Relaxed structures from a DFT study of acetylacetone (enol) adsorbed on bare In0.5Ga0.5As(110)

They can include metastable forms and reference structures, such as a clean host or a free molecule. Learned potentials proposed many of the starting structures, and made any amorphous part.

A slab (As30C5Ga15H8In15O2), relaxed in r2SCAN+rVV10 with the first 24 atoms held:
75
Lattice="10.1604 0 0 -0.0606 14.3474 0 0 0 30" pbc="T T F"
As 9.29 2.441 5
As 2.495 7.223 5.001
As 5.863 12.005 5.002
As 2.868 0.101 5.187
As 6.235 4.884 5.186
As 9.6 9.665 5.185
In 0.324 0.246 5.726
In 3.692 5.027 5.726
In 7.057 9.808 5.729
Ga 7.025 2.679 5.833
Ga 0.23 7.46 5.834
Ga 3.598 12.243 5.835
As 5.894 1.146 7.337
In 0.028 3.471 7.277
As 9.26 5.927 7.338
In 3.393 8.253 7.279
As 2.467 10.711 7.339
In 6.761 13.036 7.279
Ga 3.418 1.101 7.382
Ga 6.785 5.884 7.382
Ga -0.008 10.668 7.379
As 2.648 3.445 7.492
As 6.013 8.226 7.495
As 9.381 13.01 7.493
As 5.92 4.77 9.437
As 9.293 9.552 9.44
As 2.51 14.325 9.438
In 6.839 2.312 9.484
As 9.466 2.261 9.527
Ga 3.436 4.691 9.482
In 0.054 7.098 9.478
As 2.678 7.058 9.541
Ga 6.805 9.472 9.491
As 6.05 11.838 9.53
In 3.425 11.866 9.493
Ga 0.03 14.248 9.483
As 2.531 3.49 11.456
As 5.898 8.317 11.493
As 9.288 13.085 11.471
As 6.068 1.018 11.627
Ga 0.068 3.444 11.577
As 9.417 5.781 11.605
Ga 3.426 8.262 11.595
As 2.674 10.611 11.646
Ga 6.825 13.027 11.575
In 3.439 1.03 11.714
In 6.794 5.859 11.691
In 0.055 10.629 11.685
Ga 7.124 2.594 13.133
Ga 0.317 7.34 13.11
In 3.658 5.006 13.211
In 0.302 0.253 13.252
In 7.051 9.835 13.255
Ga 3.666 12.066 13.369
As 6.101 12.204 13.749
As 9.468 2.603 13.778
As 2.646 7.333 13.763
As 9.516 9.397 13.943
As 6.124 4.647 13.965
As 2.703 14.233 14.004
H 4.668 9.754 14.96
O 3.489 10.742 14.962
O 5.207 9.009 15.387
H 0.897 10.967 15.807
C 2.919 10.475 16.073
H 1.905 12.317 16.321
C 4.549 8.708 16.486
C 1.722 11.251 16.474
H 5.069 6.675 16.593
C 3.432 9.425 16.867
C 5.105 7.561 17.235
H 6.158 7.74 17.46
H 1.431 11.055 17.503
H 2.928 9.161 17.785
H 4.554 7.373 18.153

A slab (As30C5Ga15H8In15O2), relaxed in r2SCAN+rVV10 with the first 24 atoms held:
75
Lattice="10.1604 0 0 -0.0606 14.3474 0 0 0 30" pbc="T T F"
As 9.29 2.441 5
As 2.495 7.223 5.001
As 5.863 12.005 5.002
As 2.868 0.101 5.187
As 6.235 4.884 5.186
As 9.6 9.665 5.185
In 0.324 0.246 5.726
In 3.692 5.027 5.726
In 7.057 9.808 5.729
Ga 7.025 2.679 5.833
Ga 0.23 7.46 5.834
Ga 3.598 12.243 5.835
As 5.894 1.146 7.337
In 0.028 3.471 7.277
As 9.26 5.927 7.338
In 3.393 8.253 7.279
As 2.467 10.711 7.339
In 6.761 13.036 7.279
Ga 3.418 1.101 7.382
Ga 6.785 5.884 7.382
Ga -0.008 10.668 7.379
As 2.648 3.445 7.492
As 6.013 8.226 7.495
As 9.381 13.01 7.493
As 5.93 4.757 9.434
As 9.288 9.559 9.432
As 2.501 14.337 9.449
In 6.847 2.295 9.493
As 9.472 2.266 9.524
Ga 3.448 4.68 9.486
As 2.675 7.046 9.53
In 0.051 7.107 9.472
Ga 6.805 9.481 9.478
As 6.045 11.846 9.542
In 3.419 11.88 9.485
Ga 0.014 14.248 9.498
As 2.539 3.51 11.474
As 5.892 8.29 11.454
As 9.285 13.117 11.509
Ga 0.073 3.458 11.567
As 9.438 5.801 11.6
Ga 3.429 8.236 11.579
As 2.628 10.576 11.622
Ga 6.823 13.032 11.596
As 6.077 1.025 11.654
In 3.448 1.052 11.719
In 6.813 5.841 11.685
In 0.002 10.652 11.683
Ga 0.337 7.359 13.112
Ga 3.683 12.147 13.133
Ga 7.147 2.617 13.153
In 3.67 5.036 13.231
In 7.02 9.799 13.216
In 0.249 0.207 13.411
As 9.503 2.645 13.748
As 2.673 7.381 13.777
As 6.025 12.13 13.768
As 9.487 9.402 13.935
As 6.138 4.668 13.969
As 2.722 14.194 13.986
H 7.81 0.462 15.229
O 9.045 13.932 15.177
O 6.92 0.687 15.649
H 9.981 11.42 15.809
C 8.902 13.191 16.205
C 9.982 12.231 16.549
H 0.791 12.727 16.473
H 4.626 14.039 16.622
C 6.719 14.183 16.638
C 7.717 13.284 16.966
C 5.42 14.275 17.339
H 9.852 11.798 17.539
H 5.309 0.954 17.669
H 7.572 12.624 17.808
H 5.367 13.596 18.185

A slab (As30C5Ga15H8In15O2), relaxed in r2SCAN+rVV10 with the first 24 atoms held:
75
Lattice="10.1604 0 0 -0.0606 14.3474 0 0 0 30" pbc="T T F"
As 9.29 2.441 5
As 2.495 7.223 5.001
As 5.863 12.005 5.002
As 2.868 0.101 5.187
As 6.235 4.884 5.186
As 9.6 9.665 5.185
In 0.324 0.246 5.726
In 3.692 5.027 5.726
In 7.057 9.808 5.729
Ga 7.025 2.679 5.833
Ga 0.23 7.46 5.834
Ga 3.598 12.243 5.835
As 5.894 1.146 7.337
In 0.028 3.471 7.277
As 9.26 5.927 7.338
In 3.393 8.253 7.279
As 2.467 10.711 7.339
In 6.761 13.036 7.279
Ga 3.418 1.101 7.382
Ga 6.785 5.884 7.382
Ga -0.008 10.668 7.379
As 2.648 3.445 7.492
As 6.013 8.226 7.495
As 9.381 13.01 7.493
As 5.936 4.761 9.437
As 9.287 9.554 9.436
As 2.498 14.335 9.443
In 6.852 2.301 9.49
As 9.477 2.273 9.528
Ga 3.457 4.684 9.482
As 2.671 7.044 9.529
In 0.044 7.096 9.484
Ga 6.803 9.473 9.483
As 6.045 11.841 9.541
In 3.421 11.881 9.48
Ga 0.011 14.255 9.49
As 2.554 3.521 11.47
As 5.897 8.273 11.457
As 9.264 13.101 11.493
As 6.1 1.047 11.644
Ga 0.09 3.463 11.573
As 9.433 5.802 11.627
Ga 3.434 8.228 11.578
As 2.623 10.565 11.607
Ga 6.793 13.045 11.595
In 3.482 1.066 11.686
In 6.804 5.813 11.713
In 0 10.643 11.69
Ga 0.33 7.378 13.133
Ga 3.683 12.125 13.111
In 7.025 9.79 13.212
In 0.318 0.271 13.255
In 3.668 5.036 13.251
Ga 7.092 2.503 13.366
As 9.527 2.641 13.747
As 2.673 7.387 13.779
As 6.012 12.117 13.764
As 2.722 14.182 13.944
As 6.129 4.668 14.003
As 9.49 9.431 13.965
H 8.091 0.19 14.949
O 6.915 1.177 14.956
O 8.575 13.795 15.374
H 4.328 1.399 15.815
C 6.352 0.913 16.072
H 5.336 2.755 16.315
C 5.156 1.69 16.475
C 7.927 13.498 16.481
H 8.446 11.465 16.594
C 6.81 14.214 16.866
C 8.492 12.355 17.23
H 9.549 12.535 17.437
H 4.871 1.499 17.507
H 6.313 13.953 17.788
H 7.955 12.173 18.156

A slab (As30C5Ga15H8In15O2), relaxed in r2SCAN+rVV10 with the first 24 atoms held:
75
Lattice="10.1604 0 0 -0.0606 14.3474 0 0 0 30" pbc="T T F"
As 9.29 2.441 5
As 2.495 7.223 5.001
As 5.863 12.005 5.002
As 2.868 0.101 5.187
As 6.235 4.884 5.186
As 9.6 9.665 5.185
In 0.324 0.246 5.726
In 3.692 5.027 5.726
In 7.057 9.808 5.729
Ga 7.025 2.679 5.833
Ga 0.23 7.46 5.834
Ga 3.598 12.243 5.835
As 5.894 1.146 7.337
In 0.028 3.471 7.277
As 9.26 5.927 7.338
In 3.393 8.253 7.279
As 2.467 10.711 7.339
In 6.761 13.036 7.279
Ga 3.418 1.101 7.382
Ga 6.785 5.884 7.382
Ga -0.008 10.668 7.379
As 2.648 3.445 7.492
As 6.013 8.226 7.495
As 9.381 13.01 7.493
As 5.931 4.756 9.433
As 9.289 9.559 9.432
As 2.502 14.336 9.449
In 6.849 2.295 9.492
As 9.473 2.265 9.524
Ga 3.448 4.679 9.486
As 2.676 7.045 9.53
In 0.052 7.106 9.472
Ga 6.806 9.481 9.478
As 6.046 11.845 9.543
In 3.42 11.88 9.485
Ga 0.015 14.247 9.499
As 2.54 3.51 11.474
As 5.893 8.289 11.453
As 9.288 13.116 11.511
Ga 0.074 3.456 11.568
As 9.439 5.799 11.599
Ga 3.43 8.236 11.579
As 2.629 10.576 11.623
Ga 6.826 13.031 11.597
As 6.08 1.024 11.653
In 3.451 1.052 11.718
In 6.814 5.84 11.685
In 0.004 10.651 11.683
Ga 0.339 7.357 13.111
Ga 3.686 12.148 13.132
Ga 7.15 2.616 13.151
In 3.672 5.035 13.231
In 7.02 9.797 13.215
In 0.254 0.207 13.412
As 9.504 2.643 13.75
As 2.674 7.379 13.777
As 6.028 12.129 13.768
As 9.487 9.399 13.933
As 6.14 4.666 13.969
As 2.728 14.196 13.985
O 9.069 13.927 15.185
H 7.815 0.437 15.273
O 6.929 0.632 15.712
H 10.071 11.425 15.756
C 8.955 13.161 16.199
H 0.857 12.741 16.439
C 10.061 12.22 16.513
H 4.67 13.911 16.685
C 6.758 14.1 16.68
C 7.778 13.213 16.975
C 5.466 14.148 17.398
H 9.95 11.764 17.494
H 5.337 0.815 17.754
H 7.657 12.532 17.804
H 5.439 13.448 18.229
